Relaxed structures from a DFT study of an interstitial O2 molecule in amorphous InGaZnO4 (cooled at 270 K/ps)

They can include metastable forms and reference structures, such as a clean host or a free molecule. Learned potentials proposed many of the starting structures, and made any amorphous part.

A periodic cell (Ga24In24O98Zn24, net moment 2 μB), relaxed in r2SCAN:
170
Lattice="12.9558 0 0 0 12.9558 0 0 0 12.9558" pbc="T T T"
O 4.518 4.392 0.143
Ga 10.146 5.041 0.356
O 9.374 6.699 0.439
Zn 4.5 11.883 0.389
O 10.535 1.235 0.634
Zn 4.402 2.144 0.668
Zn 7.517 3.424 0.71
Ga 1.8 10.683 0.824
Ga 5.248 5.985 0.927
O 5.949 10.585 0.97
O 11.721 4.477 1.143
O 7.844 12.804 1.072
O 9.327 3.665 1.25
O 9.895 9.85 1.214
Zn 12.193 12.889 1.216
O 2.509 1.406 1.254
O 3.706 6.967 1.336
O 0.073 11.01 1.271
In 0.422 5.724 1.415
O 1.751 4.128 1.514
O 12.239 7.632 1.501
O 4.884 0.302 1.671
Zn 9.93 7.904 1.682
O 6.148 2.583 1.808
Ga 10.931 2.747 1.785
O 12.568 1.731 2.002
O 3.108 10.277 2.025
Zn 9.033 11.492 1.977
Ga 1.267 2.475 2.132
Ga 6.576 0.767 2.183
O 6.176 5.401 2.404
In 11.591 10.137 2.523
Zn 3.724 8.374 2.622
O 10.807 12.084 2.603
Ga 6.068 10.291 2.829
Zn 3.324 0.599 2.944
O 5.659 8.539 2.942
Ga 5.763 3.779 3.241
O 7.797 10.767 3.289
O 9.817 5.308 3.398
O 1.068 6.271 3.354
O 10.459 8.161 3.448
O 10.424 2.449 3.557
O 4.01 3.953 3.696
O 10.992 5.262 3.72
Zn 6.196 6.876 3.736
Zn 10.795 0.604 3.759
Zn 2.804 5.511 3.835
In 12.513 7.548 3.849
Ga 3.122 10.781 3.849
O 7.213 0.604 3.881
O 1.634 2.133 3.921
O 4.932 11.325 3.893
O 12.897 9.598 3.986
O 2.137 12.291 4.008
O 4.417 1.459 4.339
O 7.157 3.446 4.433
O 3.009 9.037 4.395
O 4.436 6.554 4.699
O 7.711 6.643 4.846
Ga 3.12 2.752 4.927
Ga 8.33 11.294 4.944
Ga 8.029 1.847 5.038
Zn 11.219 3.035 5.214
O 9.401 12.843 5.168
In 9.382 7.799 5.25
In 5.478 12.899 5.267
In 1.114 0.553 5.388
O 11.969 0.914 5.459
O 9.378 9.902 5.542
O 2.387 4.487 5.599
Ga 4.024 8.144 5.633
In 8.191 4.76 5.693
O 11.59 7.724 5.824
Zn 12.402 9.641 5.816
O 9.356 2.829 6.021
O 12.159 4.327 6.248
O 7.011 11.57 6.203
O 2.488 1.716 6.405
Zn 4.005 5.483 6.379
O 9.771 5.935 6.45
O 5.339 9.212 6.361
Ga 10.78 12.814 6.431
O 6.848 1.366 6.467
Ga 0.99 4.544 6.818
O 11.444 11.154 6.811
O 4.208 12.285 6.816
Ga 11.578 6.154 6.949
O 3.161 7.164 6.921
O 0.924 9.536 7.024
O 0.414 6.239 7.412
O 8.424 8.202 7.415
O 7.372 4.519 7.542
Ga 6.594 8.462 7.518
O 0.929 12.611 7.48
In 9.785 9.88 7.592
O 4.81 4.346 7.652
In 7.696 12.737 7.744
O 9.763 0.548 7.864
Zn 10.28 2.517 7.897
In 4.672 10.652 7.944
In 6.208 2.661 7.991
In 1.593 7.888 7.986
In 2.97 0.534 8.095
O 5.649 7.039 8.139
Zn 8.864 6.344 8.238
O 1.721 3.728 8.261
In 0.019 10.735 8.414
O 12.111 2.162 8.611
O 11.389 9.263 8.711
Ga 0.026 0.603 8.819
Ga 6.258 5.389 8.837
O 10.775 6.535 8.837
O 4.336 1.963 8.916
O 3.336 9.321 8.858
O 6.331 9.713 8.885
O 8.776 11.164 8.931
O 9.692 3.836 9.108
O 6.963 0.897 9.267
In 3.529 3.965 9.261
O 3.932 12.041 9.547
O 11.877 12.255 9.582
In 4.228 7.582 9.681
O 1.571 1.034 9.792
O 7.716 6.184 9.752
O 2.103 7.095 9.834
O 6.457 3.6 9.886
Ga 10.861 5.005 9.925
In 9.87 12.707 9.929
In 0.676 3.077 9.96
O 4.756 5.588 10.142
Ga 11.013 8.113 10.068
Zn 7.829 9.712 10.057
O 12.62 4.835 10.173
O 1.002 10.572 10.211
In 5.187 0.686 10.456
O 9.271 8.347 10.732
In 2.978 10.453 10.71
In 8.407 3.366 10.753
Ga 0.934 6.041 10.781
O 2.23 4.381 10.855
O 10.044 1.537 10.979
O 12.348 7.284 11.03
Zn 12.59 11.338 11.343
Zn 5.586 4.405 11.49
O 9.917 4.889 11.491
O 4.189 8.787 11.523
O 11.432 9.815 11.629
In 8.053 6.667 11.735
O 3.896 1.675 11.813
O 8.989 12.075 11.823
O 5.735 12.214 11.818
Zn 11.759 1.62 11.969
O 0.467 2.52 11.965
O 7.54 9.834 11.978
In 1.896 0.901 12.089
O 7.653 2.01 12.218
O 7.353 4.703 12.235
Zn 9.587 9.847 12.218
O 12.884 12.92 12.312
O 2.724 11.772 12.518
Ga 9.024 0.879 12.6
O 1.445 6.312 12.591
In 12.714 8.51 12.631
Ga 7.216 11.569 12.603
Zn 2.578 4.404 12.735
Zn 2.917 7.717 12.691
Zn 5.825 8.992 12.73
O 1.676 9.205 12.684
O 6.24 7.137 12.794

A periodic cell (Ga24In24O98Zn24, net moment 2 μB), relaxed in HSE06:
170
Lattice="12.9558 0 0 0 12.9558 0 0 0 12.9558" pbc="T T T"
O 4.503 4.428 0.154
Ga 10.141 5.05 0.348
O 9.387 6.712 0.399
Zn 4.554 11.922 0.369
O 10.576 1.271 0.606
Zn 4.418 2.146 0.664
Zn 7.548 3.415 0.702
Ga 1.873 10.717 0.815
Ga 5.236 6.019 0.933
O 5.975 10.599 0.961
O 7.865 12.82 1.071
Zn 12.265 0.019 1.222
O 2.535 1.454 1.243
O 11.714 4.537 1.154
O 9.345 3.678 1.253
O 3.7 7.005 1.327
O 9.912 9.837 1.262
In 0.4 5.769 1.416
O 0.24 11.195 1.39
O 1.75 4.192 1.522
O 12.218 7.734 1.487
O 4.904 0.322 1.679
Zn 9.93 7.908 1.684
O 6.163 2.6 1.806
Ga 10.94 2.763 1.78
O 12.603 1.821 1.96
O 3.155 10.287 2.032
Zn 9.056 11.508 1.999
Ga 1.301 2.526 2.124
Ga 6.6 0.782 2.178
O 6.145 5.432 2.415
In 11.704 10.189 2.358
O 10.846 12.097 2.537
Zn 3.74 8.395 2.639
Ga 6.085 10.301 2.817
Zn 3.326 0.624 2.948
O 5.672 8.554 2.956
Ga 5.736 3.802 3.223
O 7.805 10.781 3.293
O 0.983 6.282 3.362
O 10.439 2.401 3.538
O 9.68 5.157 3.473
O 10.336 7.826 3.487
O 3.991 3.954 3.702
O 10.845 5.12 3.729
Zn 10.756 0.556 3.763
Zn 2.741 5.501 3.832
Zn 6.165 6.883 3.769
In 12.386 7.512 3.845
Ga 3.163 10.801 3.848
O 7.231 0.641 3.88
O 1.656 2.116 3.901
O 4.966 11.337 3.896
O 12.735 9.55 3.959
O 2.169 12.296 4.028
O 4.426 1.46 4.359
O 7.102 3.489 4.448
O 3.016 9.072 4.417
O 4.367 6.569 4.686
Ga 3.118 2.742 4.925
Ga 7.963 1.905 5.035
O 7.592 6.648 4.989
Ga 8.339 11.241 4.962
Zn 11.194 2.981 5.216
O 9.452 12.739 5.154
In 9.326 7.738 5.29
In 5.491 12.903 5.268
In 1.12 0.54 5.379
O 11.982 0.875 5.46
O 2.359 4.474 5.594
Ga 4.011 8.152 5.646
O 9.34 9.829 5.573
In 8.128 4.759 5.739
Zn 12.358 9.606 5.811
O 11.558 7.696 5.854
O 9.319 2.819 6.002
O 12.14 4.292 6.246
O 7.029 11.599 6.205
O 2.47 1.711 6.398
Zn 3.97 5.475 6.361
O 5.343 9.193 6.374
Ga 10.799 12.768 6.424
O 6.828 1.385 6.471
O 9.742 5.894 6.457
Ga 0.965 4.513 6.812
O 11.437 11.111 6.831
O 4.227 12.288 6.815
Ga 11.557 6.111 6.926
O 3.186 7.171 6.96
O 0.882 9.493 7.026
O 0.393 6.206 7.397
O 8.426 8.179 7.481
Ga 6.6 8.467 7.536
O 0.943 12.587 7.468
O 7.356 4.5 7.591
In 9.782 9.853 7.605
O 4.799 4.365 7.653
In 7.718 12.761 7.732
O 9.783 0.525 7.846
Zn 10.289 2.475 7.924
In 4.689 10.656 7.932
In 6.179 2.661 8.005
In 1.561 7.845 7.951
In 2.98 0.532 8.075
O 5.677 7.066 8.218
O 1.727 3.74 8.262
Zn 8.838 6.306 8.253
In 0.024 10.705 8.416
O 12.141 2.143 8.602
Ga 0.057 0.586 8.804
O 10.757 6.471 8.828
O 3.357 9.341 8.848
O 11.366 9.261 8.751
O 4.314 1.975 8.909
Ga 6.234 5.388 8.864
O 6.361 9.767 8.855
O 8.798 11.178 8.915
O 9.684 3.793 9.121
O 6.924 0.901 9.227
In 3.527 3.972 9.256
O 3.949 12.052 9.531
O 11.915 12.237 9.565
In 4.187 7.587 9.664
O 1.593 1.035 9.767
O 7.732 6.106 9.799
O 2.071 7.114 9.812
In 0.692 3.07 9.941
O 6.407 3.595 9.905
Ga 10.862 4.95 9.93
In 9.919 12.669 9.918
Ga 10.968 8.019 10.005
O 4.722 5.597 10.141
Zn 7.834 9.759 10.059
O 12.62 4.815 10.166
O 1.029 10.566 10.194
In 5.182 0.681 10.434
In 8.361 3.434 10.742
O 9.285 8.35 10.739
In 3.001 10.475 10.677
O 2.227 4.416 10.847
Ga 0.932 6.029 10.762
O 10.115 1.479 10.945
O 12.325 7.277 10.981
Zn 12.647 11.353 11.343
Zn 5.567 4.444 11.505
O 9.927 4.847 11.491
O 4.177 8.801 11.502
O 3.921 1.668 11.805
In 8.035 6.681 11.754
O 11.485 9.894 11.781
O 9.01 12.083 11.818
O 5.785 12.247 11.805
O 0.515 2.528 11.934
Zn 11.807 1.617 11.952
O 7.567 9.855 11.977
In 1.931 0.918 12.077
O 7.728 2.037 12.191
Zn 9.619 9.83 12.235
O 7.337 4.72 12.253
O 12.952 12.94 12.303
O 2.782 11.776 12.489
Ga 9.089 0.896 12.551
O 1.388 6.369 12.581
In 12.74 8.464 12.569
Ga 7.255 11.596 12.6
Zn 2.568 4.434 12.734
Zn 2.907 7.758 12.695
Zn 5.831 9.02 12.702
O 1.657 9.233 12.716
O 6.234 7.16 12.794

A periodic cell (Ga24In24O98Zn24, charge -1, net moment 1 μB), relaxed in r2SCAN:
170
Lattice="12.9558 0 0 0 12.9558 0 0 0 12.9558" pbc="T T T"
O 4.521 4.395 0.145
Ga 10.124 5.045 0.391
Zn 4.494 11.88 0.388
O 9.327 6.692 0.477
O 10.522 1.218 0.628
Zn 4.395 2.134 0.662
Zn 7.503 3.41 0.687
Ga 1.79 10.649 0.825
Ga 5.261 5.991 0.921
O 5.951 10.584 0.955
O 11.709 4.433 1.118
O 7.842 12.811 1.052
O 2.497 1.372 1.241
O 9.3 3.652 1.239
O 9.898 9.88 1.173
O 0.022 10.882 1.217
Zn 12.152 12.842 1.204
O 3.725 6.974 1.327
In 0.405 5.683 1.407
O 1.736 4.082 1.506
O 12.169 7.543 1.482
O 4.886 0.302 1.666
Zn 9.892 7.926 1.683
O 6.133 2.589 1.8
Ga 10.897 2.741 1.777
O 12.539 1.688 2.026
O 3.108 10.264 2.02
Zn 9.052 11.515 1.96
Ga 1.243 2.433 2.119
Ga 6.581 0.774 2.171
O 6.167 5.421 2.418
Zn 3.721 8.352 2.639
In 11.564 10.122 2.602
O 10.83 12.088 2.618
Ga 6.082 10.289 2.814
Zn 3.324 0.597 2.943
O 5.665 8.54 2.931
Ga 5.763 3.789 3.241
O 1.101 6.292 3.3
O 7.805 10.788 3.266
O 10.42 8.337 3.42
O 10.382 2.44 3.54
O 4.011 3.958 3.718
Zn 10.893 0.631 3.781
Zn 2.781 5.501 3.81
Zn 6.177 6.883 3.761
In 12.394 7.409 3.814
Ga 3.149 10.773 3.842
O 7.232 0.633 3.862
O 1.655 2.097 3.9
O 11.176 5.374 3.878
O 9.866 5.612 3.894
O 4.951 11.331 3.876
O 12.937 9.464 3.957
O 2.146 12.268 3.991
O 4.418 1.455 4.338
O 7.148 3.476 4.434
O 3.033 9.041 4.406
O 4.398 6.553 4.692
Ga 3.111 2.748 4.924
Ga 8.338 11.285 4.934
Ga 8.054 1.889 5.007
Zn 11.089 3.411 5.018
O 7.58 6.738 5.021
In 9.373 7.767 5.196
O 9.412 12.821 5.166
In 5.5 12.906 5.257
In 1.137 0.523 5.382
O 12.028 0.775 5.423
O 2.332 4.478 5.586
O 9.332 9.871 5.55
In 8.193 4.808 5.689
Ga 4.021 8.133 5.652
O 11.534 7.722 5.827
Zn 12.462 9.56 5.784
O 9.369 2.883 5.992
O 7.006 11.572 6.184
O 6.875 1.367 6.435
O 2.489 1.711 6.403
O 12.088 4.337 6.36
Zn 3.968 5.458 6.351
O 5.335 9.211 6.362
Ga 10.806 12.772 6.41
O 9.719 5.981 6.564
Ga 0.95 4.555 6.827
O 11.469 11.102 6.782
O 4.209 12.285 6.799
Ga 11.548 6.188 7
O 3.192 7.152 6.964
O 0.96 9.526 7.015
O 0.409 6.271 7.398
O 7.341 4.447 7.521
O 8.431 8.254 7.514
Ga 6.604 8.473 7.505
O 0.954 12.597 7.496
O 4.782 4.337 7.628
In 9.828 9.863 7.576
In 7.743 12.75 7.696
O 9.804 0.563 7.833
Zn 10.349 2.572 7.809
In 4.678 10.66 7.939
In 6.199 2.643 7.963
In 1.605 7.884 8.005
In 2.974 0.524 8.093
O 5.695 7.04 8.156
O 1.703 3.742 8.26
Zn 8.887 6.453 8.309
In 0.033 10.729 8.388
O 12.132 2.161 8.621
O 11.425 9.251 8.718
Ga 0.04 0.601 8.818
Ga 6.27 5.362 8.808
O 4.333 1.955 8.902
O 10.81 6.56 8.895
O 3.342 9.317 8.854
O 6.316 9.721 8.885
O 8.804 11.171 8.9
O 9.735 3.811 9.12
O 6.96 0.875 9.227
In 3.523 3.963 9.245
O 3.934 12.037 9.544
O 11.885 12.25 9.568
In 4.244 7.576 9.664
O 1.579 1.031 9.8
O 7.74 6.095 9.767
O 6.429 3.571 9.88
O 2.109 7.088 9.851
In 9.878 12.726 9.896
In 0.676 3.083 9.971
Ga 10.86 5.01 9.95
Zn 7.846 9.722 10.019
O 4.762 5.582 10.118
Ga 11.05 8.16 10.128
O 12.62 4.842 10.22
O 1.01 10.573 10.195
In 5.201 0.692 10.442
In 8.393 3.399 10.725
O 9.267 8.336 10.731
In 2.981 10.442 10.705
Ga 0.922 6.065 10.815
O 2.245 4.349 10.852
O 10.059 1.528 10.977
O 12.373 7.312 11.102
Zn 12.587 11.329 11.314
Zn 5.568 4.401 11.476
O 9.898 4.921 11.509
O 4.186 8.779 11.514
O 11.409 9.804 11.578
In 8.061 6.659 11.736
O 3.899 1.659 11.809
O 8.978 12.078 11.794
O 5.725 12.225 11.817
O 7.521 9.845 11.94
Zn 11.759 1.602 11.975
O 0.466 2.493 11.969
In 1.898 0.881 12.082
O 7.648 2.012 12.177
O 7.328 4.702 12.23
Zn 9.562 9.869 12.2
O 12.88 12.887 12.329
O 2.714 11.749 12.522
Ga 9.019 0.884 12.57
O 1.485 6.257 12.608
Ga 7.211 11.574 12.586
Zn 2.582 4.397 12.737
Zn 2.913 7.699 12.686
In 12.669 8.575 12.712
Zn 5.823 8.995 12.708
O 1.669 9.175 12.676
O 6.244 7.142 12.78

A periodic cell (Ga24In24O98Zn24, charge -1, net moment 1 μB), relaxed in HSE06:
170
Lattice="12.9558 0 0 0 12.9558 0 0 0 12.9558" pbc="T T T"
O 4.509 4.426 0.146
Ga 10.122 5.045 0.394
Zn 4.512 11.899 0.384
O 9.326 6.688 0.478
O 10.543 1.228 0.615
Zn 4.401 2.109 0.659
Zn 7.534 3.403 0.677
Ga 1.795 10.663 0.839
Ga 5.256 6.018 0.908
O 5.96 10.596 0.951
O 7.846 12.83 1.043
O 11.713 4.438 1.097
O 2.518 1.373 1.235
O 9.908 9.892 1.177
Zn 12.198 12.861 1.227
O 9.315 3.662 1.261
O 3.732 7.008 1.316
O 0.071 10.975 1.31
In 0.399 5.669 1.403
O 1.738 4.089 1.498
O 12.168 7.53 1.469
O 4.906 0.312 1.679
Zn 9.897 7.945 1.666
O 6.143 2.605 1.794
Ga 10.92 2.739 1.765
O 12.57 1.717 1.975
O 3.114 10.274 2.03
Zn 9.053 11.535 1.964
Ga 1.268 2.437 2.104
Ga 6.6 0.792 2.171
O 6.141 5.448 2.411
Zn 3.738 8.378 2.639
In 11.577 10.148 2.587
O 10.826 12.093 2.613
Ga 6.089 10.306 2.807
O 5.675 8.561 2.946
Zn 3.329 0.599 2.955
Ga 5.741 3.818 3.216
O 1.078 6.285 3.288
O 7.804 10.807 3.272
O 10.426 8.343 3.41
O 10.433 2.433 3.526
O 3.998 3.952 3.724
Zn 10.832 0.611 3.815
Zn 2.76 5.491 3.811
Zn 6.175 6.896 3.766
In 12.389 7.42 3.783
Ga 3.163 10.776 3.848
O 7.247 0.685 3.865
O 1.666 2.077 3.883
O 11.165 5.388 3.868
O 9.876 5.609 3.869
O 12.914 9.458 3.95
O 4.961 11.339 3.881
O 2.164 12.265 4.012
O 4.418 1.449 4.361
O 7.096 3.545 4.449
O 3.046 9.052 4.422
O 4.388 6.557 4.694
Ga 3.1 2.733 4.92
Ga 7.966 1.97 5.014
Zn 11.06 3.428 5.01
O 7.592 6.748 5.015
Ga 8.338 11.241 4.952
In 9.394 7.743 5.16
O 9.45 12.726 5.171
In 5.501 12.904 5.263
In 1.133 0.507 5.373
O 12.036 0.717 5.424
O 2.312 4.465 5.584
O 9.272 9.802 5.594
In 8.161 4.838 5.724
Ga 4.026 8.132 5.658
O 11.541 7.689 5.8
Zn 12.463 9.53 5.784
O 9.329 2.904 5.968
O 7.013 11.605 6.183
Zn 3.943 5.446 6.338
O 6.848 1.392 6.441
O 2.462 1.7 6.394
O 12.067 4.33 6.368
O 5.333 9.201 6.387
Ga 10.821 12.72 6.413
O 9.701 6.005 6.564
Ga 0.93 4.541 6.825
O 11.462 11.05 6.795
O 4.216 12.289 6.807
Ga 11.537 6.175 6.99
O 3.211 7.151 6.978
O 0.944 9.486 7.034
O 0.399 6.257 7.388
O 7.314 4.448 7.538
O 0.962 12.565 7.489
O 4.771 4.354 7.637
O 8.406 8.269 7.634
Ga 6.593 8.505 7.554
In 9.821 9.836 7.594
In 7.754 12.774 7.685
O 9.815 0.549 7.817
Zn 10.355 2.545 7.829
In 4.659 10.664 7.937
In 6.168 2.648 7.976
In 1.604 7.848 7.99
In 2.968 0.525 8.074
O 5.718 7.076 8.247
O 1.698 3.748 8.258
Zn 8.879 6.466 8.336
In 0.035 10.697 8.394
O 12.156 2.132 8.603
O 11.408 9.24 8.74
Ga 0.058 0.573 8.806
Ga 6.25 5.365 8.828
O 4.304 1.964 8.895
O 10.805 6.532 8.894
O 3.349 9.318 8.858
O 6.309 9.795 8.882
O 8.817 11.187 8.885
O 9.74 3.783 9.139
O 6.904 0.87 9.186
In 3.511 3.967 9.238
O 3.92 12.041 9.538
O 11.91 12.219 9.552
In 4.211 7.575 9.68
O 1.59 1.02 9.778
O 7.763 6.009 9.805
O 2.09 7.086 9.842
O 6.389 3.57 9.886
In 9.916 12.695 9.879
In 0.679 3.061 9.952
Ga 10.863 4.991 9.958
Zn 7.84 9.762 10.014
O 4.732 5.583 10.119
Ga 11.032 8.13 10.126
O 12.619 4.809 10.215
O 1.022 10.546 10.188
In 5.175 0.678 10.416
In 8.351 3.495 10.707
O 9.263 8.329 10.749
In 2.986 10.454 10.689
O 2.235 4.359 10.838
Ga 0.927 6.029 10.8
O 10.139 1.461 10.951
O 12.356 7.272 11.077
Zn 12.612 11.302 11.319
Zn 5.552 4.425 11.484
O 9.9 4.919 11.514
O 4.161 8.792 11.511
O 11.433 9.782 11.614
O 3.904 1.641 11.802
In 8.058 6.669 11.752
O 8.985 12.081 11.785
O 5.741 12.26 11.816
O 0.507 2.47 11.939
O 7.523 9.874 11.931
Zn 11.806 1.564 11.98
In 1.916 0.869 12.072
O 7.73 2.055 12.14
O 7.309 4.723 12.249
Zn 9.574 9.877 12.203
O 12.927 12.863 12.325
Ga 9.074 0.9 12.516
O 2.732 11.731 12.518
O 1.459 6.266 12.601
Ga 7.224 11.604 12.578
Zn 2.58 4.408 12.727
Zn 2.888 7.719 12.694
In 12.673 8.498 12.682
Zn 5.824 9.02 12.684
O 1.626 9.178 12.726
O 6.246 7.164 12.767

A periodic cell (Ga24In24O98Zn24, charge -2), relaxed in r2SCAN:
170
Lattice="12.9558 0 0 0 12.9558 0 0 0 12.9558" pbc="T T T"
O 4.511 4.406 0.144
Ga 10.222 5.127 0.285
O 9.518 6.827 0.261
Zn 4.601 11.946 0.328
O 10.571 1.456 0.665
Zn 4.42 2.199 0.665
Zn 7.597 3.488 0.749
O 11.836 4.499 0.802
Ga 1.907 10.736 0.845
Ga 5.272 6.023 0.904
O 5.966 10.601 0.949
O 7.894 12.802 1.083
Zn 12.202 0.094 1.244
O 2.461 1.459 1.271
O 3.752 7.008 1.261
O 9.826 9.763 1.333
O 9.334 3.928 1.357
In 0.398 5.746 1.536
O 12.172 7.852 1.509
O 0.323 11.317 1.46
O 4.879 0.357 1.643
O 1.776 4.172 1.575
O 6.176 2.611 1.784
Zn 9.933 7.835 1.765
Ga 10.836 2.972 2.015
Zn 9.046 11.455 2.05
Ga 6.595 0.778 2.143
O 3.119 10.2 2.09
O 12.457 1.856 2.244
Ga 1.212 2.532 2.182
In 11.776 10.117 2.197
O 6.168 5.443 2.401
O 10.856 12.05 2.483
Zn 3.473 8.239 2.742
Ga 6.015 10.261 2.812
Zn 3.318 0.641 2.951
O 5.51 8.539 2.98
O 1.473 6.783 3.133
Ga 5.783 3.802 3.222
O 7.756 10.714 3.3
O 9.847 2.1 3.501
O 11.266 4.31 3.508
O 12.472 5.151 3.522
O 10.278 7.38 3.505
Zn 10.899 0.534 3.705
O 4.047 4.008 3.747
O 7.215 0.582 3.835
Zn 2.797 5.546 3.794
Zn 6.16 6.915 3.755
O 1.697 2.124 3.924
In 12.385 7.332 3.855
O 12.603 9.431 3.919
Ga 3.186 10.8 3.881
O 4.97 11.38 3.886
O 2.19 12.306 4.041
O 4.437 1.499 4.338
O 7.214 3.437 4.343
O 3.002 9.114 4.55
Ga 8.31 1.864 4.719
O 4.41 6.588 4.737
Ga 3.146 2.781 4.939
O 7.548 6.64 5.01
Ga 8.311 11.215 4.956
Zn 11.099 3.314 5.123
O 9.414 12.737 5.182
In 5.57 0.022 5.253
In 9.338 7.688 5.291
In 1.143 0.564 5.39
O 12.007 0.842 5.369
O 9.358 9.809 5.518
O 2.353 4.51 5.591
In 8.16 4.724 5.647
Ga 4.07 8.172 5.694
Zn 12.379 9.583 5.767
O 11.555 7.71 5.903
O 9.414 2.867 6.011
O 7.028 11.576 6.236
O 6.965 1.436 6.376
O 2.498 1.748 6.424
Zn 3.993 5.485 6.364
O 9.776 5.837 6.413
O 5.423 9.214 6.389
Ga 10.831 12.788 6.385
O 12.122 4.244 6.52
O 11.461 11.123 6.802
O 4.28 12.334 6.809
Ga 0.993 4.534 6.86
Ga 11.587 6.116 6.95
O 3.251 7.186 7.03
O 0.89 9.542 7.01
O 0.452 6.261 7.377
O 8.491 8.152 7.472
Ga 6.671 8.448 7.545
O 0.954 12.629 7.505
O 4.838 4.359 7.635
O 7.408 4.554 7.55
In 9.797 9.876 7.564
In 7.837 12.864 7.628
O 9.895 0.602 7.833
Zn 10.445 2.588 7.795
In 6.268 2.67 7.933
In 4.791 10.701 7.93
In 1.597 7.907 7.958
In 3.014 0.542 8.091
Zn 8.848 6.153 8.185
O 5.696 7.053 8.169
O 1.785 3.764 8.302
In 0.013 10.74 8.415
O 12.186 2.168 8.695
Ga 6.263 5.394 8.847
O 10.771 6.447 8.789
O 11.373 9.298 8.758
O 3.381 9.393 8.822
Ga 0.077 0.596 8.878
O 4.383 1.982 8.901
O 6.398 9.712 8.907
O 8.834 11.234 8.885
O 9.705 3.805 9.057
O 7.042 0.94 9.215
In 3.59 3.976 9.283
O 4.006 12.076 9.544
In 4.231 7.617 9.627
O 11.903 12.259 9.614
O 1.635 1.043 9.824
O 7.745 6.162 9.751
O 2.109 7.159 9.836
O 6.457 3.596 9.879
Ga 10.888 4.92 9.905
Ga 10.966 7.981 9.925
In 9.908 12.792 9.921
In 0.744 3.09 9.992
O 4.77 5.608 10.144
Zn 7.917 9.811 10.054
O 12.649 4.837 10.173
O 1.024 10.649 10.211
In 5.264 0.725 10.431
In 8.418 3.354 10.737
O 9.332 8.388 10.708
In 3.008 10.487 10.68
Ga 0.963 6.058 10.776
O 2.266 4.47 10.887
O 12.368 7.336 10.887
O 10.099 1.619 10.992
O 9.89 4.871 11.433
Zn 12.628 11.397 11.4
Zn 5.594 4.405 11.499
O 4.22 8.82 11.483
In 8.066 6.669 11.715
O 3.948 1.688 11.81
O 9.046 12.176 11.808
O 5.851 12.262 11.788
O 0.582 2.587 12.009
O 7.63 9.868 11.983
O 11.55 9.965 12.045
In 1.937 0.914 12.12
Zn 11.799 1.811 12.068
O 7.344 4.722 12.24
O 12.884 0.071 12.335
O 7.71 2.054 12.27
Zn 9.664 9.676 12.305
O 2.813 11.807 12.507
Ga 9.11 0.942 12.633
O 1.33 6.453 12.608
In 12.814 8.394 12.562
Ga 7.332 11.611 12.584
Zn 2.935 7.789 12.69
Zn 5.854 9.031 12.704
O 1.707 9.293 12.67
Zn 2.541 4.408 12.78
O 6.286 7.178 12.784
